Relaxed crystal structures

Be4SeS3 (Pmn21), relaxed in r2SCAN:
{"group": "Pmn2_1", "cell": {"a": 6.97, "b": 6.036, "c": 5.746}, "sites": [["Se", "2a", 0, 0.165, 0], ["S", "2a", 0, 0.8288, 0.4996], ["S", "4b", 0.2494, 0.3347, 0.4997], ["Be", "2a", 0, 0.1635, 0.3876], ["Be", "2a", 0, 0.8192, 0.8687], ["Be", "4b", 0.2416, 0.661, 0.3691]]}
